Relaxed surfaces of AgCuCdSiSe4 (I-4)

Miller indices refer to the conventional cell with roughly a = 5.9 Å, c = 11.4 Å. A slab's termination, or an adsorbate's site, needn't be the most stable one. Unless it was free, the lattice is the bulk crystal's, which may come from another functional.

A (001) slab (3 Ag, 3 Cd, 3 Cu, 12 Se and 3 Si atoms), relaxed in r2SCAN with the first 14 atoms held:
24
Lattice="5.8327 0 0 0 5.8327 0 0 0 31.2952" pbc="T T F"
Se 4.303 1.198 11.407
Se 1.53 4.634 11.407
Cu 0 0 12.832
Ag 2.916 2.916 12.832
Se 1.198 1.53 14.256
Se 4.634 4.303 14.256
Cd 2.916 0 15.648
Si 0 2.916 15.648
Se 4.446 1.718 17.039
Se 1.387 4.114 17.039
Ag 0 0 18.463
Cu 2.916 2.916 18.463
Se 1.718 1.387 19.888
Se 4.114 4.446 19.888
Ag 0 0 8.257
Se 1.907 1.506 8.581
Se 3.926 4.327 8.581
Si 2.916 0 10.009
Cd 0 2.916 9.959
Si 2.916 0 21.284
Cd 0 2.916 21.34
Se 4.074 1.374 22.746
Se 1.758 4.458 22.746
Cu 0 0 22.833

A (110) slab (6 Ag, 6 Cd, 6 Cu, 24 Se and 6 Si atoms), relaxed in r2SCAN with the first 20 atoms held:
48
Lattice="8.2486 0 0 0 11.2634 0 0 0 26.7729" pbc="T T F"
Cu 0 0 11.324
Ag 4.124 0 11.324
Ag 0 5.632 11.324
Cu 4.124 5.632 11.324
Se 1.929 1.424 11.559
Se 6.053 7.056 11.559
Se 3.89 4.207 13.253
Se 8.014 9.839 13.253
Si 2.062 2.816 13.386
Cd 6.186 2.816 13.386
Cd 2.062 8.448 13.386
Si 6.186 8.448 13.386
Se 0.234 4.207 13.52
Se 4.359 9.839 13.52
Se 2.196 1.424 15.214
Se 6.32 7.056 15.214
Ag 0 0 15.449
Cu 4.124 0 15.449
Cu 0 5.632 15.449
Ag 4.124 5.632 15.449
Se 5.725 1.761 7.263
Se 2.073 7.287 7.269
Ag 7.435 0.112 7.858
Cu 0.614 5.812 8.084
Se 3.8 10.014 8.961
Si 6.054 2.822 9.166
Se 8.084 4.036 9.194
Se 4.489 4.521 9.202
Si 2.16 8.412 9.167
Se 0.254 9.801 9.437
Cd 2.304 3.329 9.793
Cd 6.007 8.964 9.755
Se 6.289 1.485 11.069
Se 2.203 7.105 11.093
Se 6.046 1.473 15.68
Se 1.96 7.116 15.704
Cd 2.242 3.333 17.018
Cd 5.945 8.96 16.98
Se 7.995 4.169 17.336
Si 6.089 2.78 17.605
Si 2.195 8.454 17.607
Se 0.165 9.667 17.579
Se 3.759 10.153 17.571
Se 4.449 4.382 17.812
Cu 7.635 0.181 18.689
Ag 0.813 5.743 18.915
Se 6.176 1.655 19.504
Se 2.524 7.392 19.51

A (001) slab (3 Ag, 3 Cd, 3 Cu, 12 Se and 3 Si atoms), relaxed in r2SCAN with the first 12 atoms held:
24
Lattice="5.8327 0 0 0 5.8327 0 0 0 29.8707" pbc="T T F"
Se 4.303 1.198 11.407
Se 1.53 4.634 11.407
Cu 0 0 12.832
Ag 2.916 2.916 12.832
Se 1.198 1.53 14.256
Se 4.634 4.303 14.256
Cd 2.916 0 15.648
Si 0 2.916 15.648
Se 4.446 1.718 17.039
Se 1.387 4.114 17.039
Ag 0 0 18.463
Cu 2.916 2.916 18.463
Ag 0 0 6.738
Cu 2.916 2.916 8.179
Se 1.535 1.209 8.526
Se 4.297 4.624 8.526
Si 2.916 0 10.033
Cd 0 2.916 10.014
Se 1.702 1.4 19.836
Se 4.13 4.432 19.836
Si 2.916 0 21.263
Cd 0 2.916 21.398
Se 4.287 1.144 22.626
Se 1.545 4.689 22.626

A (103) slab (4 Ag, 4 Cd, 4 Cu, 16 Se and 4 Si atoms), relaxed in r2SCAN with the first 12 atoms held:
32
Lattice="5.8327 0 0 -2.9163 10.4048 0 0 0 26.7601" pbc="T T F"
Se 1.718 6.492 11.298
Cu 2.916 8.549 11.668
Se 1.387 10.327 12.217
Cd 0 2.12 12.457
Se 4.114 4.159 12.799
Ag 0 6.096 13.246
Se -1.387 8.312 13.514
Si 0 10.073 14.035
Se 1.718 1.587 14.455
Cu 2.916 3.644 14.825
Se 1.387 5.423 15.374
Cd 2.916 7.621 15.614
Se 1.46 7.867 7.397
Se 4.777 1.187 7.727
Si 2.401 9.549 8.411
Se 4.153 4.845 8.955
Cu -0.305 2.926 9.118
Cd -0.117 6.94 9.328
Se -1.642 9.262 9.748
Ag 3.354 0.695 9.837
Se 1.641 2.718 10.402
Si 2.93 4.59 10.865
Se 1.327 9.77 15.889
Se 4.523 3.339 16.626
Ag 0.398 1.116 16.739
Si -0.052 5.206 17.184
Cu -0.288 9.915 17.511
Se -1.061 7.266 17.559
Cd 2.509 2.691 18.262
Ag 2.855 6.192 18.69
Se 1.395 0.542 19.075
Se 0.941 4.716 19.185

A (102) slab (6 Ag, 6 Cd, 6 Cu, 24 Se and 6 Si atoms), relaxed in r2SCAN with the first 16 atoms held:
48
Lattice="5.8327 0 0 0 16.2156 0 0 0 24.8897" pbc="T T F"
Se 1.53 4.039 11.251
Ag 2.916 1.814 11.42
Si 2.916 5.868 11.42
Cu 2.916 9.922 11.42
Cd 2.916 13.976 11.42
Se 1.198 16.042 11.359
Se 1.718 7.832 11.458
Se 1.387 11.773 11.613
Se 4.446 10.049 13.277
Cd 0 3.77 13.446
Se 4.114 5.837 13.384
Ag 0 7.824 13.446
Si 0 11.878 13.446
Cu 0 15.931 13.446
Se 4.634 13.842 13.484
Se 4.303 1.567 13.638
Se 1.127 3.995 6.941
Se 1.872 12.127 6.944
Se 1.382 8.461 7.277
Se 1.273 15.968 7.524
Ag 2.233 6.049 7.907
Cd 2.5 2.117 7.961
Si 2.412 10.28 8.038
Cu 2.599 14.09 8.025
Cu 0.344 3.934 9.142
Ag 0.47 12.035 9.126
Se 4.56 14.107 9.301
Se 4.7 1.851 9.447
Cd 5.736 7.849 9.439
Se 4.2 10.195 9.391
Si 5.818 16.057 9.386
Se 4.272 5.687 9.568
Se 1.644 15.934 15.249
Cd 2.861 9.939 15.446
Se 1.207 11.969 15.386
Si 2.914 1.624 15.496
Se 1.736 3.625 15.497
Cu 3.094 5.625 15.58
Se 1.47 7.559 15.647
Ag 3.302 13.757 15.827
Si 5.398 7.727 16.795
Ag 5.383 3.647 16.864
Cu 5.277 11.794 16.98
Cd 5.489 15.589 16.983
Se 3.994 1.564 17.476
Se 4.383 5.935 17.573
Se 4.511 9.629 17.554
Se 4.432 13.583 18.132
